Relaxed structures from a DFT study of C at the (10-12)[1-210] symmetric tilt grain boundary in hcp Ru

They can include metastable forms and reference structures, such as a clean host or a free molecule. Learned potentials proposed many of the starting structures, and made any amorphous part.

A periodic cell (CRu128), relaxed in r2SCAN with the first 24 atoms held:
129
Lattice="5.4082 6.3328 0 -5.4082 6.3328 0 0 0 25.3881" pbc="T T T"
Ru 0 1.257 0
Ru -2.704 3.847 0
Ru 0 3.847 0
Ru 2.704 3.847 0
Ru -2.704 7.59 0
Ru 0 7.59 0
Ru 2.704 7.59 0
Ru 0 10.18 0
Ru -4.056 5.699 1.309
Ru -1.352 5.699 1.309
Ru 1.352 5.699 1.309
Ru 4.056 5.699 1.309
Ru -1.352 2.967 1.952
Ru 1.352 2.968 1.952
Ru -1.352 9.3 1.952
Ru 1.352 9.3 1.952
Ru -1.352 2.967 23.436
Ru 1.352 2.968 23.436
Ru -1.352 9.3 23.436
Ru 1.352 9.3 23.436
Ru -4.056 5.699 24.079
Ru -1.352 5.699 24.079
Ru 1.352 5.699 24.079
Ru 4.056 5.699 24.079
Ru 0.001 0.97 2.914
Ru -2.704 7.302 2.915
Ru 0.001 7.303 2.911
Ru 2.703 7.303 2.911
Ru -2.705 4.723 3.439
Ru 0.001 4.721 3.438
Ru 2.705 4.722 3.438
Ru 0.002 11.055 3.439
Ru -1.354 2.73 4.524
Ru 1.352 2.731 4.522
Ru -1.35 9.063 4.524
Ru 1.352 9.065 4.524
Ru -4.056 6.472 5.015
Ru -1.352 6.472 5.01
Ru 1.353 6.475 5.01
Ru 4.056 6.472 5.009
Ru -2.703 4.453 6.068
Ru -0.003 4.456 6.059
Ru 2.708 4.456 6.059
Ru 0.001 10.786 6.069
Ru -0.001 1.854 6.604
Ru -2.701 8.187 6.603
Ru 0.002 8.185 6.61
Ru 2.704 8.185 6.61
Ru -1.352 6.182 7.643
Ru 1.353 6.177 7.649
Ru 4.057 6.181 7.643
Ru -4.055 6.175 7.66
Ru 1.354 3.578 8.119
Ru -1.347 3.596 8.155
Ru -1.353 9.929 8.154
Ru 1.354 9.925 8.156
Ru -0.006 1.581 9.229
Ru -2.695 7.913 9.228
Ru -0.007 7.936 9.237
Ru 2.715 7.936 9.237
Ru -0.007 5.342 9.742
Ru 2.715 5.343 9.742
Ru -2.683 5.349 9.768
Ru -0.017 11.682 9.768
Ru 1.354 3.236 10.674
Ru -1.37 3.336 10.738
Ru -1.332 9.668 10.737
Ru 1.353 9.731 10.738
Ru -4.053 6.95 11.374
Ru -1.36 6.974 11.386
Ru 4.07 6.973 11.386
Ru 1.355 7.055 11.354
C 1.349 5.072 11.46
Ru -0.001 2.466 12.707
Ru -2.693 5.072 12.689
Ru -2.698 8.799 12.708
Ru 0.005 8.823 12.701
Ru 2.705 8.823 12.701
Ru -0.005 11.405 12.693
Ru -0.057 5.063 12.895
Ru 2.765 5.063 12.89
Ru -4.054 6.963 14.012
Ru -1.361 7.001 14.03
Ru 4.07 7 14.029
Ru 1.354 7.041 14.08
Ru 1.354 3.345 14.668
Ru -1.345 3.368 14.67
Ru -1.354 9.7 14.67
Ru 1.354 9.701 14.665
Ru -2.701 5.362 15.628
Ru 0.004 5.353 15.63
Ru 2.703 5.353 15.629
Ru 0.001 11.695 15.627
Ru 0.001 1.604 16.156
Ru -2.702 7.937 16.156
Ru 0.001 7.94 16.172
Ru 2.705 7.94 16.172
Ru -1.349 3.602 17.238
Ru 1.353 3.603 17.241
Ru -1.353 9.934 17.238
Ru 1.353 9.938 17.246
Ru -4.055 6.187 17.729
Ru -1.352 6.191 17.734
Ru 1.354 6.198 17.746
Ru 4.058 6.191 17.734
Ru 0.003 1.869 18.784
Ru -2.704 8.202 18.784
Ru -0.002 8.198 18.786
Ru 2.708 8.199 18.786
Ru -2.704 4.464 19.321
Ru 0.002 4.468 19.324
Ru 2.704 4.468 19.324
Ru 0.001 10.797 19.322
Ru -4.056 6.483 20.376
Ru -1.352 6.478 20.373
Ru 1.353 6.479 20.378
Ru 4.058 6.478 20.373
Ru -1.35 2.738 20.865
Ru 1.353 2.737 20.864
Ru -1.351 9.07 20.865
Ru 1.353 9.071 20.866
Ru -2.703 4.725 21.95
Ru 0.001 11.059 21.949
Ru 0 4.728 21.951
Ru 2.706 4.728 21.951
Ru 0.001 0.974 22.474
Ru -2.704 7.306 22.474
Ru 0 7.306 22.474
Ru 2.705 7.306 22.474

A periodic cell (CRu128), relaxed in r2SCAN with the first 24 atoms held:
129
Lattice="5.4082 6.3328 0 -5.4082 6.3328 0 0 0 25.3881" pbc="T T T"
Ru 0 1.257 0
Ru -2.704 3.847 0
Ru 0 3.847 0
Ru 2.704 3.847 0
Ru -2.704 7.59 0
Ru 0 7.59 0
Ru 2.704 7.59 0
Ru 0 10.18 0
Ru -4.056 5.699 1.309
Ru -1.352 5.699 1.309
Ru 1.352 5.699 1.309
Ru 4.056 5.699 1.309
Ru -1.352 2.967 1.952
Ru 1.352 2.968 1.952
Ru -1.352 9.3 1.952
Ru 1.352 9.3 1.952
Ru -1.352 2.967 23.436
Ru 1.352 2.968 23.436
Ru -1.352 9.3 23.436
Ru 1.352 9.3 23.436
Ru -4.056 5.699 24.079
Ru -1.352 5.699 24.079
Ru 1.352 5.699 24.079
Ru 4.056 5.699 24.079
Ru 0.001 0.972 2.913
Ru -2.704 7.304 2.913
Ru 0 7.305 2.911
Ru 2.704 7.305 2.911
Ru -2.703 4.724 3.438
Ru 0 4.724 3.436
Ru 2.705 4.724 3.436
Ru 0 11.057 3.438
Ru -1.352 2.733 4.522
Ru 1.352 2.733 4.522
Ru -1.352 9.066 4.522
Ru 1.352 9.067 4.52
Ru -4.056 6.477 5.011
Ru -1.352 6.476 5.013
Ru 1.352 6.477 5.011
Ru 4.058 6.476 5.013
Ru -2.705 4.463 6.063
Ru -0.002 4.463 6.056
Ru 2.707 4.464 6.056
Ru 0.003 10.795 6.063
Ru 0.001 1.86 6.603
Ru -2.703 8.193 6.603
Ru 0.003 8.195 6.604
Ru 2.703 8.194 6.604
Ru -4.055 6.179 7.653
Ru -1.349 6.179 7.651
Ru 1.353 6.182 7.65
Ru 4.054 6.179 7.651
Ru -1.354 3.594 8.138
Ru 1.354 3.602 8.133
Ru -1.346 9.926 8.137
Ru 1.354 9.928 8.153
Ru 0.007 1.604 9.226
Ru -2.709 7.938 9.226
Ru -0.001 7.929 9.231
Ru 2.708 7.929 9.23
Ru 0.008 5.352 9.744
Ru 2.697 5.352 9.744
Ru -2.707 5.356 9.76
Ru 0.006 11.689 9.76
Ru 1.353 3.291 10.68
Ru -1.375 3.359 10.698
Ru -1.327 9.691 10.698
Ru 1.353 9.694 10.747
Ru -4.054 6.955 11.369
Ru -1.349 6.98 11.361
Ru 1.355 7.013 11.355
Ru 4.058 6.98 11.361
Ru -0.108 2.457 12.694
C 1.353 3.83 12.691
Ru -2.695 5.078 12.693
Ru -0.098 5.165 12.693
Ru 2.805 5.165 12.694
Ru -2.591 8.791 12.694
Ru -0.03 8.829 12.694
Ru 2.739 8.828 12.694
Ru -0.005 11.412 12.693
Ru -4.054 6.954 14.019
Ru -1.349 6.98 14.027
Ru 1.355 7.012 14.034
Ru 4.058 6.979 14.027
Ru 1.354 9.695 14.642
Ru 1.354 3.294 14.706
Ru -1.374 3.36 14.69
Ru -1.326 9.692 14.69
Ru -2.707 5.357 15.63
Ru 0.008 5.352 15.646
Ru 2.698 5.352 15.646
Ru 0.006 11.689 15.63
Ru 0.008 1.606 16.16
Ru -2.709 7.939 16.16
Ru -0.001 7.93 16.156
Ru 2.708 7.93 16.156
Ru 1.353 9.929 17.235
Ru -1.355 3.594 17.25
Ru 1.353 3.602 17.255
Ru -1.347 9.926 17.251
Ru -4.055 6.181 17.736
Ru -1.348 6.181 17.738
Ru 1.353 6.185 17.738
Ru 4.055 6.181 17.738
Ru 0.001 1.86 18.786
Ru -2.702 8.193 18.786
Ru 0.003 8.195 18.785
Ru 2.704 8.195 18.785
Ru -2.706 4.463 19.324
Ru -0.002 4.464 19.331
Ru 2.707 4.464 19.331
Ru 0.003 10.796 19.324
Ru -4.055 6.476 20.376
Ru -1.353 6.475 20.375
Ru 1.353 6.475 20.377
Ru 4.058 6.475 20.375
Ru -1.351 2.734 20.866
Ru 1.353 2.733 20.866
Ru -1.351 9.066 20.866
Ru 1.353 9.067 20.868
Ru -2.703 4.725 21.952
Ru 0.001 4.725 21.953
Ru 2.705 4.724 21.953
Ru 0 11.058 21.951
Ru 0.001 0.972 22.474
Ru -2.704 7.304 22.474
Ru 0.001 7.305 22.475
Ru 2.704 7.305 22.475

A periodic cell (CRu128), relaxed in r2SCAN with the first 24 atoms held:
129
Lattice="5.4082 6.3328 0 -5.4082 6.3328 0 0 0 25.3881" pbc="T T T"
Ru 0 1.257 0
Ru -2.704 3.847 0
Ru 0 3.847 0
Ru 2.704 3.847 0
Ru -2.704 7.59 0
Ru 0 7.59 0
Ru 2.704 7.59 0
Ru 0 10.18 0
Ru -4.056 5.699 1.309
Ru -1.352 5.699 1.309
Ru 1.352 5.699 1.309
Ru 4.056 5.699 1.309
Ru -1.352 2.967 1.952
Ru 1.352 2.968 1.952
Ru -1.352 9.3 1.952
Ru 1.352 9.3 1.952
Ru -1.352 2.967 23.436
Ru 1.352 2.968 23.436
Ru -1.352 9.3 23.436
Ru 1.352 9.3 23.436
Ru -4.056 5.699 24.079
Ru -1.352 5.699 24.079
Ru 1.352 5.699 24.079
Ru 4.056 5.699 24.079
Ru 0.001 1.002 2.896
Ru -2.705 7.335 2.896
Ru 0.001 7.333 2.897
Ru 2.704 7.332 2.897
Ru -2.705 4.766 3.444
Ru -0.001 4.765 3.442
Ru 2.707 4.765 3.442
Ru 0.002 11.099 3.444
Ru -1.354 2.793 4.538
Ru 1.352 2.797 4.525
Ru -1.351 9.126 4.538
Ru 1.352 9.123 4.545
Ru -1.352 6.547 4.985
Ru 4.058 6.546 4.985
Ru -4.055 6.55 4.986
Ru 1.353 6.552 4.978
Ru -2.702 4.566 6.072
Ru 0.001 4.571 6.061
Ru 2.704 4.571 6.061
Ru -0.001 10.899 6.073
Ru 0.006 1.998 6.637
Ru -2.709 8.331 6.637
Ru 0.001 8.334 6.651
Ru 2.705 8.334 6.651
Ru -4.056 6.326 7.572
Ru -1.36 6.344 7.559
Ru 1.352 6.343 7.568
Ru 4.065 6.344 7.559
Ru -1.35 3.697 8.207
Ru 1.354 3.736 8.171
Ru -1.35 10.03 8.208
Ru 1.354 10.015 8.211
Ru -0.059 1.776 9.371
Ru -2.642 8.11 9.372
Ru -0.002 8.156 9.539
Ru 2.71 8.155 9.538
Ru -2.683 5.531 9.554
Ru -0.006 5.579 9.561
Ru 2.714 5.579 9.562
Ru -0.016 11.864 9.555
C 1.351 1.949 10.789
Ru -1.361 3.732 10.832
Ru 1.354 10.046 10.836
Ru -1.341 10.064 10.832
Ru 1.354 3.891 10.931
Ru -4.054 6.439 11.523
Ru -1.33 6.543 11.494
Ru 4.038 6.543 11.493
Ru 1.354 6.603 11.492
Ru -0.007 2.227 12.539
Ru -2.693 8.56 12.539
Ru -0.013 8.563 12.509
Ru 2.722 8.563 12.509
Ru -2.695 4.822 13.012
Ru -0.008 4.839 13.012
Ru 2.717 4.839 13.013
Ru -0.003 11.155 13.011
Ru -4.054 6.828 14.108
Ru -1.353 6.839 14.084
Ru 1.354 6.837 14.084
Ru 4.061 6.839 14.083
Ru -1.35 3.115 14.607
Ru 1.354 3.11 14.606
Ru -1.351 9.447 14.606
Ru 1.354 9.44 14.589
Ru -2.701 5.138 15.645
Ru 0.002 5.136 15.643
Ru 2.704 5.136 15.644
Ru -0.001 11.47 15.645
Ru 0 1.415 16.171
Ru -2.7 7.748 16.171
Ru 0.002 7.745 16.163
Ru 2.705 7.745 16.164
Ru -1.352 3.447 17.225
Ru 1.353 3.451 17.228
Ru -1.35 9.78 17.225
Ru 1.353 9.78 17.222
Ru -4.055 6.052 17.739
Ru -1.35 6.052 17.739
Ru 1.353 6.055 17.742
Ru 4.056 6.052 17.739
Ru 0.001 1.748 18.793
Ru -2.704 8.08 18.793
Ru 0.001 8.08 18.792
Ru 2.704 8.08 18.791
Ru -2.703 4.355 19.311
Ru 0.002 4.357 19.314
Ru 2.705 4.357 19.314
Ru 0.001 10.688 19.311
Ru -4.056 6.392 20.37
Ru -1.352 6.391 20.369
Ru 1.352 6.393 20.372
Ru 4.057 6.391 20.369
Ru -1.352 2.662 20.864
Ru 1.352 2.662 20.865
Ru -1.352 8.995 20.864
Ru 1.352 8.994 20.863
Ru -2.704 4.669 21.938
Ru 0 4.67 21.94
Ru 2.704 4.67 21.94
Ru 0 11.002 21.938
Ru 0.001 0.94 22.471
Ru -2.704 7.273 22.47
Ru 0 7.273 22.47
Ru 2.705 7.273 22.47

A periodic cell (CRu128), relaxed in r2SCAN with the first 24 atoms held:
129
Lattice="5.4082 6.3328 0 -5.4082 6.3328 0 0 0 25.3881" pbc="T T T"
Ru 0 1.257 0
Ru -2.704 3.847 0
Ru 0 3.847 0
Ru 2.704 3.847 0
Ru -2.704 7.59 0
Ru 0 7.59 0
Ru 2.704 7.59 0
Ru 0 10.18 0
Ru -4.056 5.699 1.309
Ru -1.352 5.699 1.309
Ru 1.352 5.699 1.309
Ru 4.056 5.699 1.309
Ru -1.352 2.967 1.952
Ru 1.352 2.968 1.952
Ru -1.352 9.3 1.952
Ru 1.352 9.3 1.952
Ru -1.352 2.967 23.436
Ru 1.352 2.968 23.436
Ru -1.352 9.3 23.436
Ru 1.352 9.3 23.436
Ru -4.056 5.699 24.079
Ru -1.352 5.699 24.079
Ru 1.352 5.699 24.079
Ru 4.056 5.699 24.079
Ru 0.001 0.967 2.91
Ru -2.704 7.302 2.907
Ru 0.001 7.301 2.905
Ru 2.705 7.302 2.907
Ru -2.705 4.717 3.435
Ru 0.001 4.717 3.433
Ru 2.706 4.717 3.435
Ru 0.001 11.05 3.436
Ru -1.353 2.722 4.518
Ru 1.353 2.722 4.517
Ru -1.35 9.055 4.519
Ru 1.35 9.055 4.519
Ru -4.056 6.463 5.006
Ru -1.352 6.461 5
Ru 1.353 6.461 5
Ru 4.057 6.463 5.006
Ru 0.001 4.447 6.045
Ru -2.705 4.444 6.053
Ru 2.707 4.444 6.053
Ru 0.001 10.775 6.06
Ru 0.001 1.845 6.595
Ru -2.703 8.176 6.591
Ru 0.002 8.175 6.601
Ru 2.705 8.177 6.591
Ru -1.37 6.167 7.623
Ru 1.373 6.166 7.624
Ru -4.061 6.161 7.654
Ru 4.064 6.161 7.654
Ru -1.359 3.564 8.115
Ru 1.363 3.563 8.114
Ru -1.348 9.905 8.145
Ru 1.353 9.905 8.145
Ru 0.002 1.558 9.215
Ru -2.683 7.869 9.198
Ru 0.002 7.905 9.242
Ru 2.688 7.87 9.199
Ru -2.717 5.34 9.749
Ru 0.001 5.347 9.676
Ru 2.721 5.341 9.75
Ru 0.002 11.653 9.78
Ru -1.444 3.285 10.678
Ru 1.447 3.284 10.675
Ru -1.353 9.66 10.732
Ru 1.356 9.661 10.733
C 0.005 4.384 11.414
Ru -4.043 6.957 11.376
Ru -1.343 6.966 11.395
Ru 1.349 6.966 11.395
Ru 4.049 6.957 11.376
Ru 0.004 2.512 12.687
Ru -2.699 5.088 12.719
Ru 2.706 5.089 12.717
Ru -2.697 8.82 12.715
Ru 0.003 8.826 12.702
Ru 2.702 8.82 12.715
Ru 0.004 11.414 12.699
Ru 0.003 5.197 13.101
Ru -4.061 6.986 14.004
Ru 4.065 6.985 14.004
Ru -1.388 7.05 14.083
Ru 1.392 7.051 14.083
Ru -1.349 3.376 14.681
Ru 1.353 3.375 14.681
Ru -1.35 9.714 14.665
Ru 1.353 9.714 14.666
Ru -2.701 5.37 15.645
Ru 2.705 5.37 15.644
Ru 0.002 11.711 15.639
Ru 0.002 5.381 15.736
Ru 0.002 1.624 16.156
Ru -2.711 7.955 16.177
Ru 0.001 7.963 16.185
Ru 2.714 7.954 16.177
Ru -1.352 9.948 17.247
Ru 1.354 9.949 17.246
Ru -1.353 3.615 17.253
Ru 1.355 3.615 17.254
Ru -4.056 6.202 17.741
Ru 4.059 6.203 17.74
Ru -1.362 6.21 17.765
Ru 1.364 6.21 17.765
Ru 0.001 1.881 18.789
Ru -2.704 8.213 18.799
Ru 0.001 8.212 18.797
Ru 2.707 8.213 18.799
Ru -2.705 4.477 19.333
Ru 0.001 4.48 19.338
Ru 2.706 4.477 19.333
Ru 0.001 10.809 19.331
Ru -4.057 6.487 20.379
Ru -1.352 6.487 20.386
Ru 1.353 6.487 20.386
Ru 4.058 6.488 20.379
Ru -1.35 2.743 20.869
Ru 1.352 2.743 20.87
Ru -1.351 9.078 20.872
Ru 1.354 9.078 20.872
Ru -2.703 4.732 21.957
Ru 0.001 4.733 21.958
Ru 2.705 4.732 21.956
Ru 0.001 11.065 21.956
Ru 0 0.977 22.479
Ru -2.705 7.31 22.479
Ru 0 7.311 22.484
Ru 2.705 7.31 22.479

A periodic cell (CRu128), relaxed in r2SCAN with the first 24 atoms held:
129
Lattice="5.4082 6.3328 0 -5.4082 6.3328 0 0 0 25.3881" pbc="T T T"
Ru 0 1.257 0
Ru -2.704 3.847 0
Ru 0 3.847 0
Ru 2.704 3.847 0
Ru -2.704 7.59 0
Ru 0 7.59 0
Ru 2.704 7.59 0
Ru 0 10.18 0
Ru -4.056 5.699 1.309
Ru -1.352 5.699 1.309
Ru 1.352 5.699 1.309
Ru 4.056 5.699 1.309
Ru -1.352 2.967 1.952
Ru 1.352 2.968 1.952
Ru -1.352 9.3 1.952
Ru 1.352 9.3 1.952
Ru -1.352 2.967 23.436
Ru 1.352 2.968 23.436
Ru -1.352 9.3 23.436
Ru 1.352 9.3 23.436
Ru -4.056 5.699 24.079
Ru -1.352 5.699 24.079
Ru 1.352 5.699 24.079
Ru 4.056 5.699 24.079
Ru -0.002 0.973 2.907
Ru -2.701 7.306 2.907
Ru 0.002 7.306 2.911
Ru 2.703 7.306 2.911
Ru -2.702 4.725 3.437
Ru 0.003 4.725 3.441
Ru 2.703 4.724 3.441
Ru 0 11.057 3.437
Ru -1.351 2.733 4.519
Ru 1.352 2.735 4.521
Ru -1.353 9.066 4.518
Ru 1.353 9.068 4.519
Ru -4.056 6.485 4.991
Ru -1.348 6.481 5.007
Ru 1.353 6.479 5.019
Ru 4.054 6.481 5.007
Ru -2.711 4.468 6.062
Ru -0.001 4.462 6.069
Ru 2.708 4.462 6.069
Ru 0.009 10.801 6.062
Ru -0.002 1.873 6.593
Ru -2.699 8.206 6.592
Ru 0.002 8.202 6.607
Ru 2.705 8.201 6.607
Ru -4.054 6.138 7.576
Ru -1.322 6.191 7.639
Ru 4.03 6.192 7.639
Ru 1.354 6.197 7.673
Ru -1.365 3.634 8.15
Ru 1.354 9.888 8.147
Ru 1.354 3.619 8.157
Ru -1.334 9.967 8.151
Ru -0.082 1.666 9.252
Ru -0.011 7.933 9.259
Ru 2.718 7.932 9.26
Ru -2.62 7.999 9.252
C -4.054 6.651 9.525
Ru -2.601 5.297 9.779
Ru -0.018 5.36 9.765
Ru 2.725 5.359 9.764
Ru -0.099 11.63 9.779
Ru 1.353 9.676 10.75
Ru -1.333 3.316 10.769
Ru 1.353 3.406 10.77
Ru -1.369 9.648 10.769
Ru -1.325 6.949 11.436
Ru 1.354 6.935 11.401
Ru 4.035 6.949 11.435
Ru -4.053 6.943 11.5
Ru 0.023 2.466 12.721
Ru 0.004 5.056 12.743
Ru 2.707 5.057 12.743
Ru -2.721 8.8 12.721
Ru 0.022 8.808 12.717
Ru 2.689 8.808 12.717
Ru -2.696 5.067 12.776
Ru -0.001 11.399 12.774
Ru -1.346 6.963 14.046
Ru 1.354 6.955 14.025
Ru 4.054 6.963 14.046
Ru -4.054 6.965 14.098
Ru -1.35 3.342 14.669
Ru 1.354 3.343 14.68
Ru -1.349 9.674 14.669
Ru 1.354 9.68 14.678
Ru -2.696 5.338 15.641
Ru 0.001 5.341 15.634
Ru 2.707 5.341 15.634
Ru -0.004 11.67 15.641
Ru -0.003 1.591 16.172
Ru -2.698 7.924 16.173
Ru 0.002 7.924 16.164
Ru 2.705 7.925 16.164
Ru -1.351 3.587 17.246
Ru -1.351 9.92 17.247
Ru 1.353 9.918 17.25
Ru 1.353 3.587 17.251
Ru -4.054 6.178 17.742
Ru -1.349 6.178 17.741
Ru 1.354 6.178 17.737
Ru 4.056 6.178 17.741
Ru 0.001 1.857 18.791
Ru -2.702 8.189 18.791
Ru 0.002 8.191 18.788
Ru 2.706 8.19 18.788
Ru -2.703 4.458 19.327
Ru 0.001 4.458 19.327
Ru 2.705 4.457 19.328
Ru 0 10.791 19.328
Ru -4.055 6.47 20.377
Ru -1.351 6.47 20.377
Ru 1.353 6.471 20.376
Ru 4.057 6.47 20.377
Ru -1.351 2.73 20.867
Ru 1.353 2.731 20.868
Ru -1.351 9.063 20.867
Ru 1.353 9.063 20.866
Ru -2.703 4.723 21.953
Ru 0.001 4.722 21.953
Ru 2.705 4.722 21.953
Ru 0.001 11.055 21.953
Ru 0.001 0.971 22.476
Ru -2.704 7.304 22.475
Ru 0.001 7.303 22.475
Ru 2.704 7.303 22.475

A periodic cell (CRu128), relaxed in r2SCAN with the first 24 atoms held:
129
Lattice="5.4082 6.3328 0 -5.4082 6.3328 0 0 0 25.3881" pbc="T T T"
Ru 0 1.257 0
Ru -2.704 3.847 0
Ru 0 3.847 0
Ru 2.704 3.847 0
Ru -2.704 7.59 0
Ru 0 7.59 0
Ru 2.704 7.59 0
Ru 0 10.18 0
Ru -4.056 5.699 1.309
Ru -1.352 5.699 1.309
Ru 1.352 5.699 1.309
Ru 4.056 5.699 1.309
Ru -1.352 2.967 1.952
Ru 1.352 2.968 1.952
Ru -1.352 9.3 1.952
Ru 1.352 9.3 1.952
Ru -1.352 2.967 23.436
Ru 1.352 2.968 23.436
Ru -1.352 9.3 23.436
Ru 1.352 9.3 23.436
Ru -4.056 5.699 24.079
Ru -1.352 5.699 24.079
Ru 1.352 5.699 24.079
Ru 4.056 5.699 24.079
Ru 0.001 0.979 2.904
Ru -2.705 7.308 2.907
Ru 0 7.311 2.901
Ru 2.705 7.308 2.907
Ru -2.704 4.73 3.432
Ru 0.001 4.733 3.432
Ru 2.706 4.73 3.432
Ru 0.001 11.061 3.44
Ru -1.349 2.742 4.52
Ru 1.349 2.742 4.52
Ru -1.352 9.075 4.516
Ru 1.352 9.075 4.515
Ru -4.057 6.487 5.01
Ru -1.353 6.485 5
Ru 1.355 6.485 4.999
Ru 4.058 6.487 5.009
Ru -2.705 4.472 6.056
Ru 0.001 4.479 6.052
Ru 2.706 4.472 6.056
Ru 0.001 10.808 6.058
Ru 0.001 1.877 6.602
Ru -2.705 8.216 6.587
Ru 0.001 8.206 6.59
Ru 2.707 8.217 6.586
Ru -1.377 6.211 7.61
Ru 1.379 6.21 7.61
Ru -4.059 6.2 7.651
Ru 4.06 6.201 7.652
Ru -1.357 3.606 8.142
Ru 1.361 3.605 8.142
Ru -1.355 9.948 8.148
Ru 1.359 9.948 8.149
Ru 0.002 1.619 9.239
Ru -2.722 7.947 9.231
Ru 2.726 7.948 9.231
Ru 0.002 7.971 9.189
Ru 0.002 5.331 9.583
Ru -2.712 5.355 9.741
Ru 2.715 5.355 9.742
Ru 0.002 11.702 9.756
Ru -1.353 3.354 10.736
Ru 1.356 3.355 10.736
Ru -1.353 9.711 10.748
Ru 1.356 9.712 10.749
Ru -1.421 7.075 11.308
Ru 1.428 7.077 11.307
C 0.005 5.727 11.441
Ru -4.036 6.943 11.395
Ru 4.042 6.943 11.395
Ru 0.003 2.415 12.71
Ru -2.712 5.053 12.726
Ru 2.719 5.054 12.726
Ru -2.706 8.812 12.711
Ru 0.003 8.82 12.709
Ru 2.711 8.812 12.711
Ru 0.003 11.407 12.703
Ru 0.002 4.906 13.118
Ru -4.044 6.942 14.021
Ru 4.048 6.942 14.021
Ru -1.363 7.001 14.073
Ru 1.367 7.002 14.073
Ru -1.345 3.32 14.698
Ru 1.35 3.32 14.699
Ru -1.355 9.673 14.67
Ru 1.359 9.673 14.67
Ru -2.699 5.332 15.644
Ru 2.703 5.332 15.644
Ru 0.002 11.668 15.63
Ru 0.001 5.338 15.705
Ru 0.002 1.573 16.168
Ru -2.695 7.9 16.174
Ru 0.001 7.917 16.174
Ru 2.698 7.901 16.174
Ru -1.349 9.911 17.25
Ru 1.351 9.911 17.25
Ru -1.352 3.572 17.256
Ru 1.354 3.572 17.257
Ru -4.056 6.167 17.739
Ru 4.058 6.167 17.739
Ru -1.36 6.173 17.76
Ru 1.363 6.173 17.76
Ru 0.001 1.85 18.792
Ru -2.704 8.184 18.797
Ru 0.001 8.183 18.796
Ru 2.707 8.184 18.797
Ru -2.705 4.451 19.331
Ru 0.001 4.455 19.335
Ru 2.706 4.451 19.332
Ru 0.001 10.785 19.331
Ru -4.055 6.468 20.38
Ru -1.351 6.466 20.385
Ru 1.353 6.466 20.385
Ru 4.056 6.468 20.38
Ru -1.351 2.726 20.868
Ru 1.353 2.725 20.868
Ru -1.351 9.061 20.872
Ru 1.353 9.06 20.872
Ru -2.704 4.72 21.953
Ru 0.001 4.721 21.956
Ru 2.705 4.72 21.953
Ru 0.001 11.052 21.952
Ru 0 0.97 22.476
Ru -2.705 7.303 22.478
Ru 0 7.304 22.48
Ru 2.706 7.303 22.478
